Relaxed point defects in WMo3Se8 (P-6m2)

Each is one defect in a periodic cell, named by the atoms that it adds and removes. Nearby atoms may have rearranged, and its site needn't be the most stable one. Unless it was free, the lattice is the bulk crystal's, which may come from another functional.

Ta in place of one W atom (Mo57Se152TaW18, charge +1), relaxed in r2SCAN+rVV10:
228
Lattice="11.564 8.5841 0 -1.652 14.3068 0 4.956 -2.8614 26.2155" pbc="T T T"
W 1.652 2.888 0
W -0.003 5.739 0
W 3.303 5.732 0
W 6.595 5.72 0
W 1.654 8.581 0.001
W 4.947 8.585 0.001
W 8.236 8.58 0
Ta 11.559 8.584 0
W 0.017 11.432 0
W 3.312 11.441 0
W 6.613 11.445 0
W 9.908 11.473 0
W 1.674 14.297 0
W 4.967 14.305 0
W 8.257 14.319 0
W 3.293 17.163 0
W 6.598 17.162 0
W 9.908 17.177 0
W 8.24 20.014 0
Se 1.648 4.785 1.661
Se 4.945 4.763 1.661
Se -0.005 7.64 1.664
Se 3.299 7.631 1.666
Se 6.59 7.625 1.66
Se 9.873 7.61 1.674
Se 1.66 10.483 1.663
Se 4.96 10.489 1.662
Se 8.262 10.491 1.656
Se 11.559 10.529 1.674
Se 0.029 13.333 1.674
Se 3.317 13.346 1.661
Se 6.613 13.352 1.662
Se 9.906 13.371 1.662
Se 1.642 16.21 1.656
Se 4.947 16.209 1.661
Se 8.254 16.221 1.662
Se 6.59 19.065 1.66
Se 9.907 19.08 1.657
Se 1.653 2.863 4.897
Se 4.957 2.862 4.897
Se 3.306 5.724 4.898
Se 6.61 5.723 4.898
Se 1.653 8.585 4.898
Se 4.957 8.585 4.898
Se 8.262 8.585 4.897
Se 11.566 8.585 4.896
Se 0.001 11.446 4.897
Se 3.305 11.446 4.898
Se 6.609 11.446 4.898
Se 9.914 11.446 4.897
Se 1.653 14.307 4.897
Se 4.957 14.307 4.898
Se 8.261 14.307 4.898
Se 11.565 14.308 4.898
Se 6.61 17.169 4.898
Se 9.913 17.169 4.898
Se 8.262 20.03 4.897
Mo 3.304 1.907 6.555
Mo 1.652 4.768 6.556
Mo 4.956 4.768 6.555
Mo 8.261 4.768 6.556
Mo 3.304 7.63 6.556
Mo 6.609 7.63 6.555
Mo 9.913 7.63 6.555
Mo 1.651 10.491 6.556
Mo 4.956 10.491 6.556
Mo 8.26 10.491 6.555
Mo 11.564 10.491 6.555
Mo 0 13.352 6.555
Mo 3.303 13.352 6.555
Mo 6.608 13.352 6.556
Mo 9.912 13.352 6.556
Mo 4.956 16.213 6.556
Mo 8.26 16.213 6.557
Mo 11.564 16.214 6.557
Mo 9.912 19.075 6.556
Se 1.654 2.862 8.217
Se 4.957 2.862 8.217
Se 3.306 5.724 8.217
Se 6.61 5.724 8.218
Se 9.914 5.724 8.218
Se 1.653 8.585 8.218
Se 4.958 8.585 8.218
Se 8.262 8.585 8.217
Se 11.566 8.585 8.217
Se 3.305 11.447 8.218
Se 6.61 11.446 8.218
Se 9.914 11.446 8.217
Se 1.653 14.308 8.217
Se 4.957 14.307 8.218
Se 8.262 14.307 8.218
Se 11.566 14.308 8.218
Se 6.609 17.169 8.218
Se 9.913 17.169 8.218
Se 11.565 20.031 8.218
Se 3.302 1.907 11.447
Se 1.65 4.768 11.447
Se 4.954 4.768 11.447
Se 8.258 4.768 11.447
Se 3.302 7.629 11.447
Se 6.606 7.629 11.447
Se 9.911 7.629 11.447
Se 13.214 7.629 11.447
Se 1.65 10.491 11.447
Se 4.954 10.491 11.447
Se 8.258 10.491 11.447
Se 11.562 10.491 11.448
Se 3.302 13.352 11.448
Se 6.606 13.352 11.448
Se 9.91 13.352 11.447
Se 4.954 16.213 11.448
Se 8.258 16.213 11.447
Se 11.562 16.213 11.447
Se 9.91 19.075 11.447
Mo 3.304 0.001 13.108
Mo 4.956 2.862 13.108
Mo 8.26 2.862 13.108
Mo 3.304 5.723 13.108
Mo 6.608 5.723 13.108
Mo 9.912 5.724 13.108
Mo 1.652 8.585 13.108
Mo 4.956 8.585 13.108
Mo 8.26 8.585 13.108
Mo 11.564 8.585 13.108
Mo 3.304 11.446 13.108
Mo 6.608 11.446 13.108
Mo 9.912 11.446 13.108
Mo 13.216 11.446 13.108
Mo 4.956 14.307 13.108
Mo 8.26 14.308 13.108
Mo 11.564 14.308 13.108
Mo 9.912 17.169 13.108
Mo 11.564 20.03 13.108
Se 3.302 1.907 14.769
Se 6.606 1.907 14.769
Se 4.954 4.768 14.768
Se 8.258 4.768 14.768
Se 3.302 7.629 14.768
Se 6.606 7.629 14.768
Se 9.911 7.629 14.768
Se 13.214 7.629 14.769
Se 1.65 10.491 14.769
Se 4.954 10.49 14.769
Se 8.259 10.49 14.768
Se 11.562 10.49 14.769
Se 3.302 13.352 14.769
Se 6.607 13.352 14.769
Se 9.91 13.352 14.768
Se 13.214 13.352 14.768
Se 8.258 16.213 14.768
Se 11.562 16.213 14.768
Se 9.91 19.074 14.768
Se 3.306 0.001 17.998
Se 4.958 2.862 17.997
Se 8.262 2.862 17.998
Se 3.305 5.723 17.997
Se 6.61 5.724 17.997
Se 9.914 5.724 17.998
Se 13.218 5.724 17.998
Se 4.957 8.585 17.998
Se 8.261 8.585 17.998
Se 11.566 8.585 17.998
Se 3.306 11.446 17.999
Se 6.609 11.447 17.998
Se 9.913 11.446 17.998
Se 13.218 11.446 17.997
Se 4.957 14.307 17.998
Se 8.262 14.308 17.998
Se 11.565 14.308 17.998
Se 9.914 17.169 17.998
Se 13.218 17.169 17.998
Mo 4.956 -0.954 19.661
Mo 3.304 1.907 19.66
Mo 6.608 1.907 19.66
Mo 4.956 4.768 19.659
Mo 8.261 4.769 19.659
Mo 11.565 4.769 19.66
Mo 3.304 7.629 19.66
Mo 6.608 7.63 19.659
Mo 9.912 7.63 19.66
Mo 13.216 7.63 19.66
Mo 4.956 10.491 19.661
Mo 8.259 10.491 19.66
Mo 11.564 10.491 19.66
Mo 6.608 13.353 19.661
Mo 9.912 13.352 19.66
Mo 13.216 13.352 19.659
Mo 8.261 16.214 19.66
Mo 11.565 16.214 19.66
Mo 13.216 19.075 19.661
Se 6.609 0.001 21.318
Se 4.958 2.862 21.317
Se 8.262 2.862 21.317
Se 3.306 5.723 21.318
Se 6.609 5.723 21.317
Se 9.914 5.724 21.318
Se 13.218 5.724 21.319
Se 4.957 8.585 21.318
Se 8.261 8.585 21.318
Se 11.565 8.585 21.318
Se 14.87 8.585 21.319
Se 3.305 11.446 21.32
Se 6.609 11.446 21.319
Se 9.913 11.446 21.318
Se 13.218 11.446 21.317
Se 8.261 14.308 21.318
Se 11.566 14.307 21.318
Se 9.914 17.169 21.318
Se 13.218 17.168 21.318
Se 4.951 -0.916 24.542
Se 4.985 10.471 24.542
Se 13.177 19.055 24.542
Se 6.604 1.924 24.555
Se 9.9 1.902 24.555
Se 4.951 4.779 24.553
Se 8.255 4.77 24.551
Se 11.546 4.764 24.556
Se 6.616 7.621 24.554
Se 9.916 7.628 24.554
Se 13.218 7.63 24.559
Se 8.273 10.484 24.555
Se 11.569 10.49 24.554
Se 14.863 10.509 24.553
Se 6.598 13.349 24.56
Se 9.903 13.348 24.555
Se 13.21 13.36 24.553
Se 11.546 16.204 24.556
Se 14.863 16.219 24.559

Nb in place of one W atom (Mo57NbSe152W18, charge +1), loosely relaxed in r2SCAN+rVV10:
228
Lattice="11.564 8.5841 0 -1.652 14.3068 0 4.956 -2.8614 26.2155" pbc="T T T"
Nb 0.002 0.004 -0.001
W 1.654 2.893 0
W 0.002 5.746 -0.001
W 3.309 5.736 -0.001
W 6.597 5.72 -0.001
W 1.661 8.583 -0.001
W 4.953 8.586 -0.001
W 8.243 8.577 -0.001
W 0.028 11.437 -0.001
W 3.322 11.441 -0.001
W 6.621 11.447 -0.001
W 9.919 11.479 0
W 1.68 14.294 -0.001
W 4.974 14.306 -0.001
W 8.263 14.325 -0.001
W 3.298 17.165 -0.001
W 6.601 17.164 -0.001
W 9.913 17.182 -0.001
W 8.241 20.02 -0.001
Se 1.653 4.792 1.66
Se 4.948 4.765 1.661
Se 0 7.646 1.662
Se 3.305 7.634 1.665
Se 6.594 7.625 1.66
Se 9.869 7.607 1.68
Se 1.67 10.485 1.661
Se 4.969 10.491 1.662
Se 8.271 10.492 1.653
Se 11.565 10.544 1.68
Se 0.044 13.33 1.679
Se 3.326 13.347 1.66
Se 6.621 13.354 1.661
Se 9.913 13.378 1.661
Se 1.645 16.211 1.653
Se 4.951 16.21 1.66
Se 8.259 16.226 1.661
Se 6.593 19.066 1.66
Se 9.913 19.087 1.654
Se 1.653 2.863 4.897
Se 4.958 2.862 4.898
Se 3.306 5.724 4.898
Se 6.61 5.724 4.898
Se 1.653 8.585 4.898
Se 4.957 8.585 4.898
Se 8.262 8.585 4.897
Se 11.566 8.585 4.895
Se 0.001 11.446 4.897
Se 3.305 11.446 4.898
Se 6.609 11.446 4.898
Se 9.914 11.447 4.897
Se 1.653 14.307 4.897
Se 4.957 14.307 4.898
Se 8.261 14.307 4.899
Se 11.565 14.308 4.898
Se 6.61 17.169 4.898
Se 9.913 17.169 4.898
Se 8.262 20.03 4.897
Mo 3.304 1.907 6.555
Mo 1.652 4.768 6.556
Mo 4.957 4.768 6.555
Mo 8.261 4.768 6.556
Mo 3.304 7.63 6.556
Mo 6.609 7.63 6.555
Mo 9.913 7.63 6.554
Mo 1.652 10.491 6.556
Mo 4.956 10.491 6.556
Mo 8.26 10.491 6.555
Mo 11.565 10.491 6.554
Mo 0 13.352 6.554
Mo 3.303 13.352 6.556
Mo 6.608 13.352 6.556
Mo 9.912 13.352 6.556
Mo 4.957 16.213 6.556
Mo 8.26 16.213 6.557
Mo 11.564 16.214 6.557
Mo 9.912 19.075 6.556
Se 1.654 2.862 8.217
Se 4.958 2.862 8.218
Se 3.306 5.724 8.218
Se 6.61 5.724 8.218
Se 9.914 5.724 8.218
Se 1.654 8.585 8.219
Se 4.958 8.585 8.218
Se 8.262 8.585 8.217
Se 11.566 8.585 8.217
Se 3.305 11.447 8.218
Se 6.61 11.446 8.218
Se 9.914 11.446 8.218
Se 1.653 14.308 8.217
Se 4.957 14.307 8.218
Se 8.262 14.307 8.219
Se 11.566 14.308 8.219
Se 6.609 17.169 8.219
Se 9.913 17.17 8.219
Se 11.565 20.031 8.218
Se 3.302 1.907 11.448
Se 1.65 4.768 11.447
Se 4.954 4.768 11.447
Se 8.258 4.768 11.447
Se 3.302 7.629 11.447
Se 6.606 7.629 11.447
Se 9.911 7.629 11.447
Se 13.214 7.629 11.447
Se 1.65 10.491 11.447
Se 4.954 10.491 11.447
Se 8.258 10.491 11.447
Se 11.562 10.491 11.448
Se 3.302 13.352 11.448
Se 6.606 13.352 11.448
Se 9.91 13.352 11.448
Se 4.954 16.213 11.448
Se 8.258 16.213 11.447
Se 11.562 16.213 11.447
Se 9.91 19.075 11.447
Mo 3.304 0.001 13.108
Mo 4.956 2.862 13.108
Mo 8.26 2.862 13.108
Mo 3.304 5.723 13.107
Mo 6.608 5.723 13.107
Mo 9.912 5.724 13.107
Mo 1.652 8.585 13.107
Mo 4.956 8.585 13.107
Mo 8.26 8.585 13.107
Mo 11.564 8.585 13.108
Mo 3.304 11.446 13.108
Mo 6.608 11.446 13.108
Mo 9.912 11.446 13.108
Mo 13.216 11.446 13.108
Mo 4.956 14.307 13.108
Mo 8.26 14.308 13.108
Mo 11.564 14.308 13.107
Mo 9.912 17.169 13.107
Mo 11.564 20.03 13.107
Se 3.303 1.907 14.768
Se 6.606 1.907 14.768
Se 4.954 4.768 14.767
Se 8.259 4.768 14.767
Se 3.302 7.629 14.767
Se 6.606 7.629 14.767
Se 9.911 7.629 14.767
Se 13.215 7.629 14.768
Se 1.65 10.491 14.768
Se 4.954 10.49 14.768
Se 8.259 10.49 14.767
Se 11.562 10.49 14.768
Se 3.302 13.352 14.768
Se 6.607 13.352 14.768
Se 9.91 13.352 14.767
Se 13.214 13.352 14.768
Se 8.258 16.213 14.767
Se 11.562 16.214 14.768
Se 9.91 19.074 14.767
Se 3.306 0.001 17.998
Se 4.958 2.862 17.997
Se 8.262 2.862 17.997
Se 3.305 5.724 17.997
Se 6.61 5.724 17.997
Se 9.914 5.724 17.997
Se 13.218 5.724 17.998
Se 4.957 8.586 17.998
Se 8.261 8.586 17.998
Se 11.566 8.585 17.998
Se 3.306 11.446 17.999
Se 6.609 11.447 17.998
Se 9.913 11.446 17.997
Se 13.218 11.446 17.997
Se 4.957 14.307 17.998
Se 8.262 14.308 17.998
Se 11.566 14.308 17.997
Se 9.914 17.17 17.998
Se 13.218 17.169 17.998
Mo 4.956 -0.954 19.661
Mo 3.304 1.907 19.659
Mo 6.609 1.907 19.66
Mo 4.956 4.768 19.659
Mo 8.261 4.769 19.659
Mo 11.565 4.769 19.66
Mo 3.304 7.629 19.66
Mo 6.608 7.63 19.659
Mo 9.912 7.63 19.66
Mo 13.216 7.63 19.66
Mo 4.956 10.491 19.661
Mo 8.26 10.491 19.66
Mo 11.564 10.491 19.66
Mo 6.608 13.353 19.661
Mo 9.912 13.352 19.66
Mo 13.216 13.352 19.659
Mo 8.261 16.214 19.66
Mo 11.565 16.214 19.66
Mo 13.216 19.075 19.661
Se 6.609 0.001 21.318
Se 4.958 2.862 21.317
Se 8.262 2.863 21.317
Se 3.306 5.723 21.317
Se 6.609 5.723 21.317
Se 9.914 5.724 21.317
Se 13.218 5.724 21.319
Se 4.957 8.585 21.318
Se 8.261 8.585 21.317
Se 11.566 8.585 21.318
Se 14.87 8.585 21.319
Se 3.305 11.446 21.32
Se 6.609 11.446 21.318
Se 9.913 11.446 21.318
Se 13.218 11.446 21.317
Se 8.262 14.308 21.318
Se 11.566 14.307 21.318
Se 9.914 17.17 21.318
Se 13.218 17.168 21.318
Se 4.957 -0.903 24.536
Se 8.262 4.773 24.549
Se 5 10.469 24.536
Se 13.174 19.053 24.535
Se 6.61 1.93 24.553
Se 9.904 1.903 24.553
Se 4.956 4.785 24.551
Se 11.55 4.764 24.555
Se 6.626 7.623 24.552
Se 9.925 7.629 24.552
Se 13.227 7.63 24.561
Se 8.282 10.485 24.554
Se 11.576 10.493 24.552
Se 14.869 10.516 24.552
Se 6.601 13.349 24.562
Se 9.907 13.349 24.553
Se 13.215 13.365 24.552
Se 11.549 16.205 24.555
Se 14.869 16.226 24.56

Nb in place of one W atom (Mo57NbSe152W18, charge -1), relaxed in r2SCAN+rVV10:
228
Lattice="11.564 8.5841 0 -1.652 14.3068 0 4.956 -2.8614 26.2155" pbc="T T T"
Se 1.65 4.779 1.658
Se 4.948 4.763 1.657
Se -0.005 7.634 1.658
Se 3.3 7.628 1.66
Se 6.592 7.624 1.659
Se 9.868 7.605 1.68
Se 1.657 10.481 1.659
Se 4.957 10.488 1.658
Se 8.261 10.487 1.652
Se 11.56 10.535 1.681
Se 0.036 13.327 1.681
Se 3.313 13.346 1.658
Se 6.61 13.35 1.658
Se 9.906 13.364 1.659
Se 1.644 16.209 1.652
Se 4.948 16.207 1.658
Se 8.254 16.217 1.658
Se 6.594 19.064 1.658
Se 9.907 19.079 1.652
Se 1.655 2.863 4.894
Se 4.958 2.862 4.895
Se 3.306 5.723 4.895
Se 6.61 5.723 4.895
Se 1.653 8.584 4.895
Se 4.958 8.585 4.895
Se 8.261 8.585 4.894
Se 11.566 8.585 4.891
Se 0.001 11.445 4.894
Se 3.305 11.446 4.895
Se 6.609 11.446 4.895
Se 9.913 11.447 4.894
Se 1.654 14.308 4.894
Se 4.958 14.308 4.895
Se 8.261 14.307 4.895
Se 11.566 14.308 4.895
Se 6.609 17.169 4.896
Se 9.913 17.169 4.895
Se 8.262 20.029 4.894
Mo 3.305 1.908 6.557
Mo 1.653 4.769 6.556
Mo 4.958 4.769 6.557
Mo 8.261 4.769 6.557
Mo 3.305 7.63 6.557
Mo 6.609 7.63 6.557
Mo 9.913 7.63 6.555
Mo 1.653 10.491 6.556
Mo 4.957 10.492 6.557
Mo 8.261 10.492 6.556
Mo 11.565 10.492 6.554
Mo 0.001 13.353 6.554
Mo 3.305 13.353 6.556
Mo 6.609 13.353 6.557
Mo 9.913 13.353 6.556
Mo 4.957 16.214 6.557
Mo 8.261 16.214 6.557
Mo 11.565 16.214 6.557
Mo 9.913 19.076 6.557
Se 1.653 2.862 8.215
Se 4.958 2.862 8.217
Se 3.306 5.723 8.216
Se 6.61 5.724 8.217
Se 9.914 5.724 8.216
Se 1.654 8.585 8.216
Se 4.958 8.585 8.216
Se 8.262 8.585 8.215
Se 11.566 8.585 8.214
Se 3.305 11.446 8.216
Se 6.61 11.446 8.216
Se 9.914 11.446 8.215
Se 1.653 14.307 8.215
Se 4.957 14.307 8.216
Se 8.262 14.307 8.216
Se 11.566 14.307 8.216
Se 6.61 17.169 8.217
Se 9.913 17.169 8.216
Se 11.566 20.031 8.215
Se 3.302 1.907 11.447
Se 1.65 4.768 11.447
Se 4.954 4.768 11.447
Se 8.258 4.768 11.447
Se 3.302 7.629 11.447
Se 6.606 7.629 11.447
Se 9.91 7.63 11.447
Se 13.214 7.63 11.447
Se 1.65 10.491 11.447
Se 4.954 10.491 11.447
Se 8.258 10.491 11.447
Se 11.562 10.491 11.448
Se 3.302 13.352 11.448
Se 6.606 13.352 11.448
Se 9.91 13.352 11.447
Se 4.954 16.213 11.448
Se 8.258 16.213 11.447
Se 11.562 16.213 11.447
Se 9.91 19.075 11.447
Mo 3.303 0 13.108
Mo 4.955 2.861 13.108
Mo 8.259 2.861 13.108
Mo 3.303 5.723 13.108
Mo 6.607 5.722 13.108
Mo 9.911 5.723 13.108
Mo 1.651 8.584 13.108
Mo 4.955 8.584 13.108
Mo 8.259 8.584 13.108
Mo 11.563 8.584 13.108
Mo 3.303 11.445 13.108
Mo 6.607 11.445 13.108
Mo 9.911 11.445 13.108
Mo 13.215 11.446 13.108
Mo 4.955 14.306 13.108
Mo 8.259 14.307 13.108
Mo 11.563 14.307 13.108
Mo 9.911 17.168 13.107
Mo 11.563 20.029 13.108
Se 3.302 1.907 14.769
Se 6.606 1.907 14.769
Se 4.954 4.768 14.768
Se 8.258 4.768 14.768
Se 3.302 7.63 14.768
Se 6.606 7.629 14.768
Se 9.91 7.629 14.768
Se 13.214 7.629 14.768
Se 1.65 10.491 14.768
Se 4.954 10.491 14.769
Se 8.258 10.491 14.768
Se 11.562 10.491 14.768
Se 3.302 13.352 14.769
Se 6.606 13.352 14.769
Se 9.91 13.352 14.768
Se 13.214 13.353 14.768
Se 8.258 16.214 14.768
Se 11.562 16.214 14.768
Se 9.91 19.075 14.768
Se 3.306 0 17.996
Se 4.958 2.862 17.996
Se 8.262 2.862 17.995
Se 3.306 5.723 17.996
Se 6.609 5.724 17.996
Se 9.914 5.724 17.996
Se 13.218 5.723 17.996
Se 4.957 8.585 17.997
Se 8.261 8.585 17.996
Se 11.566 8.585 17.996
Se 3.306 11.446 17.998
Se 6.609 11.446 17.997
Se 9.913 11.446 17.996
Se 13.218 11.446 17.996
Se 4.957 14.307 17.996
Se 8.262 14.307 17.995
Se 11.566 14.307 17.996
Se 9.914 17.169 17.996
Se 13.218 17.169 17.997
Mo 4.957 -0.954 19.657
Mo 3.305 1.907 19.655
Mo 6.609 1.908 19.655
Mo 4.957 4.769 19.655
Mo 8.261 4.769 19.654
Mo 11.565 4.769 19.655
Mo 3.305 7.63 19.655
Mo 6.609 7.63 19.655
Mo 9.913 7.631 19.655
Mo 13.217 7.63 19.655
Mo 4.957 10.492 19.657
Mo 8.261 10.492 19.656
Mo 11.565 10.492 19.655
Mo 6.609 13.353 19.655
Mo 9.913 13.353 19.655
Mo 13.217 13.353 19.655
Mo 8.262 16.214 19.655
Mo 11.565 16.214 19.655
Mo 13.217 19.075 19.657
Se 6.611 0.001 21.317
Se 4.958 2.862 21.317
Se 8.262 2.862 21.316
Se 3.306 5.723 21.317
Se 6.61 5.723 21.316
Se 9.914 5.724 21.316
Se 13.217 5.724 21.317
Se 4.957 8.584 21.317
Se 8.262 8.585 21.317
Se 11.566 8.585 21.317
Se 14.869 8.585 21.318
Se 3.306 11.446 21.32
Se 6.61 11.447 21.317
Se 9.914 11.446 21.317
Se 13.218 11.446 21.317
Se 8.262 14.308 21.317
Se 11.565 14.307 21.316
Se 9.914 17.169 21.316
Se 13.218 17.167 21.317
Se 4.952 -0.911 24.526
Se 6.606 1.917 24.548
Se 9.904 1.902 24.549
Se 4.95 4.772 24.549
Se 8.256 4.766 24.546
Se 11.548 4.762 24.548
Se 6.613 7.62 24.548
Se 9.913 7.626 24.549
Se 4.991 10.466 24.526
Se 8.268 10.484 24.548
Se 11.566 10.488 24.548
Se 14.862 10.503 24.548
Se 9.904 13.346 24.548
Se 13.21 13.356 24.549
Se 11.55 16.203 24.548
Se 13.172 19.05 24.527
Se 13.217 7.626 24.555
Se 6.6 13.347 24.554
Se 14.863 16.217 24.555
W 6.606 0.016 26.211
W 4.952 2.869 26.211
W 8.257 2.865 26.211
W 11.553 2.855 26.211
W 6.609 5.717 26.211
W 9.903 5.718 26.211
W 13.195 5.713 26.211
Nb 16.517 5.721 26.211
W 4.968 8.571 26.211
W 8.263 8.578 26.211
W 11.564 8.581 26.211
W 14.863 8.602 26.211
W 6.621 11.435 26.211
W 9.916 11.439 26.211
W 13.213 11.452 26.211
W 8.254 14.302 26.211
W 11.553 14.3 26.211
W 14.863 14.308 26.211
W 13.196 17.156 26.211

Nb in place of one W atom (Mo57NbSe152W18, atomic moments summing to 1 μB), relaxed in r2SCAN+rVV10:
228
Lattice="11.564 8.5841 0 -1.652 14.3068 0 4.956 -2.8614 26.2155" pbc="T T T"
Nb 0 0.003 0
W 1.655 2.889 0
W 0.002 5.739 0
W 3.307 5.734 0
W 6.6 5.721 0
W 1.659 8.583 0
W 4.951 8.586 0
W 8.242 8.578 0
W 0.022 11.436 0
W 3.316 11.443 0
W 6.617 11.447 0
W 9.914 11.473 0
W 1.676 14.297 0
W 4.97 14.306 0
W 8.262 14.321 -0.001
W 3.3 17.166 0
W 6.602 17.164 0
W 9.912 17.178 0
W 8.242 20.019 0
Se 1.656 4.79 1.661
Se 4.952 4.767 1.661
Se 0 7.642 1.662
Se 3.306 7.634 1.665
Se 6.594 7.628 1.661
Se 9.871 7.609 1.678
Se 1.667 10.484 1.662
Se 4.966 10.493 1.661
Se 8.268 10.493 1.654
Se 11.566 10.544 1.678
Se 0.044 13.331 1.678
Se 3.324 13.349 1.661
Se 6.619 13.355 1.661
Se 9.912 13.375 1.662
Se 1.648 16.213 1.654
Se 4.953 16.212 1.661
Se 8.26 16.224 1.662
Se 6.595 19.067 1.661
Se 9.913 19.085 1.655
Se 1.654 2.863 4.894
Se 4.958 2.862 4.895
Se 3.306 5.724 4.895
Se 6.61 5.723 4.895
Se 1.653 8.584 4.896
Se 4.958 8.585 4.896
Se 8.262 8.585 4.894
Se 11.566 8.585 4.892
Se 0.002 11.446 4.894
Se 3.305 11.446 4.895
Se 6.61 11.446 4.895
Se 9.913 11.447 4.894
Se 1.654 14.308 4.894
Se 4.958 14.307 4.896
Se 8.262 14.307 4.896
Se 11.566 14.308 4.896
Se 6.61 17.169 4.896
Se 9.914 17.169 4.896
Se 8.262 20.03 4.894
Mo 3.305 1.908 6.554
Mo 1.653 4.769 6.555
Mo 4.958 4.769 6.554
Mo 8.262 4.769 6.555
Mo 3.306 7.63 6.555
Mo 6.61 7.63 6.554
Mo 9.914 7.631 6.553
Mo 1.653 10.492 6.555
Mo 4.957 10.492 6.555
Mo 8.261 10.492 6.554
Mo 11.566 10.492 6.553
Mo 0.002 13.353 6.553
Mo 3.305 13.353 6.554
Mo 6.609 13.353 6.555
Mo 9.913 13.353 6.555
Mo 4.957 16.214 6.555
Mo 8.261 16.214 6.556
Mo 11.565 16.215 6.556
Mo 9.913 19.076 6.555
Se 1.654 2.862 8.214
Se 4.958 2.862 8.215
Se 3.306 5.723 8.215
Se 6.61 5.724 8.215
Se 9.914 5.725 8.215
Se 1.654 8.585 8.216
Se 4.958 8.585 8.215
Se 8.263 8.585 8.214
Se 11.566 8.585 8.213
Se 3.306 11.446 8.215
Se 6.61 11.446 8.215
Se 9.915 11.446 8.214
Se 1.653 14.308 8.214
Se 4.957 14.307 8.215
Se 8.262 14.307 8.216
Se 11.566 14.307 8.215
Se 6.61 17.169 8.215
Se 9.914 17.169 8.216
Se 11.566 20.031 8.215
Se 3.302 1.907 11.448
Se 1.65 4.768 11.447
Se 4.954 4.768 11.447
Se 8.258 4.768 11.447
Se 3.302 7.629 11.447
Se 6.606 7.63 11.447
Se 9.91 7.63 11.447
Se 13.214 7.63 11.447
Se 1.65 10.491 11.447
Se 4.954 10.491 11.448
Se 8.258 10.491 11.448
Se 11.562 10.491 11.448
Se 3.302 13.352 11.448
Se 6.606 13.352 11.448
Se 9.91 13.352 11.447
Se 4.954 16.213 11.448
Se 8.258 16.213 11.447
Se 11.562 16.213 11.447
Se 9.91 19.075 11.447
Mo 3.303 0 13.108
Mo 4.955 2.861 13.108
Mo 8.259 2.861 13.108
Mo 3.303 5.723 13.108
Mo 6.607 5.723 13.108
Mo 9.911 5.723 13.107
Mo 1.651 8.584 13.108
Mo 4.955 8.584 13.108
Mo 8.259 8.584 13.108
Mo 11.563 8.584 13.108
Mo 3.303 11.445 13.108
Mo 6.607 11.445 13.108
Mo 9.911 11.445 13.108
Mo 13.215 11.446 13.108
Mo 4.955 14.307 13.108
Mo 8.259 14.307 13.108
Mo 11.563 14.307 13.108
Mo 9.911 17.168 13.107
Mo 11.563 20.029 13.108
Se 3.302 1.907 14.768
Se 6.606 1.907 14.768
Se 4.954 4.768 14.768
Se 8.258 4.768 14.768
Se 3.302 7.63 14.768
Se 6.606 7.629 14.768
Se 9.91 7.629 14.768
Se 13.214 7.629 14.768
Se 1.65 10.491 14.768
Se 4.954 10.491 14.768
Se 8.258 10.491 14.768
Se 11.562 10.491 14.768
Se 3.302 13.352 14.769
Se 6.606 13.352 14.768
Se 9.91 13.352 14.768
Se 13.214 13.353 14.768
Se 8.258 16.214 14.768
Se 11.562 16.214 14.768
Se 9.91 19.075 14.768
Se 3.307 0 18.001
Se 4.958 2.862 18
Se 8.262 2.862 18
Se 3.306 5.724 18
Se 6.61 5.724 18
Se 9.915 5.724 18
Se 13.219 5.723 18.001
Se 4.958 8.586 18.001
Se 8.262 8.585 18
Se 11.567 8.585 18
Se 3.306 11.446 18.003
Se 6.609 11.446 18.001
Se 9.914 11.446 18
Se 13.218 11.446 18
Se 4.958 14.307 18.001
Se 8.262 14.308 18
Se 11.566 14.308 18
Se 9.914 17.169 18
Se 13.218 17.169 18.001
Mo 4.958 -0.953 19.663
Mo 3.306 1.908 19.66
Mo 6.61 1.908 19.66
Mo 4.957 4.769 19.66
Mo 8.262 4.769 19.66
Mo 11.566 4.769 19.661
Mo 3.306 7.63 19.661
Mo 6.609 7.63 19.66
Mo 9.914 7.631 19.661
Mo 13.218 7.63 19.661
Mo 4.957 10.492 19.663
Mo 8.261 10.492 19.661
Mo 11.566 10.492 19.66
Mo 6.609 13.353 19.661
Mo 9.913 13.353 19.661
Mo 13.217 13.353 19.66
Mo 8.262 16.215 19.661
Mo 11.566 16.214 19.661
Mo 13.218 19.076 19.663
Se 6.61 0.002 21.321
Se 4.958 2.862 21.32
Se 8.262 2.862 21.319
Se 3.306 5.723 21.32
Se 6.61 5.723 21.319
Se 9.914 5.724 21.32
Se 13.218 5.724 21.321
Se 4.958 8.584 21.321
Se 8.262 8.585 21.32
Se 11.566 8.585 21.32
Se 14.87 8.585 21.321
Se 3.306 11.446 21.323
Se 6.61 11.446 21.321
Se 9.914 11.446 21.32
Se 13.218 11.446 21.32
Se 8.262 14.308 21.32
Se 11.566 14.307 21.32
Se 9.914 17.169 21.32
Se 13.218 17.168 21.321
Se 4.958 -0.901 24.537
Se 5 10.47 24.537
Se 13.175 19.054 24.537
Se 6.612 1.928 24.554
Se 9.907 1.906 24.554
Se 4.956 4.781 24.553
Se 8.262 4.773 24.55
Se 11.55 4.767 24.554
Se 6.623 7.623 24.553
Se 9.921 7.631 24.554
Se 13.224 7.632 24.561
Se 8.28 10.488 24.554
Se 11.575 10.494 24.553
Se 14.868 10.514 24.553
Se 6.604 13.352 24.561
Se 9.909 13.351 24.554
Se 13.216 13.363 24.553
Se 11.551 16.206 24.554
Se 14.869 16.224 24.561
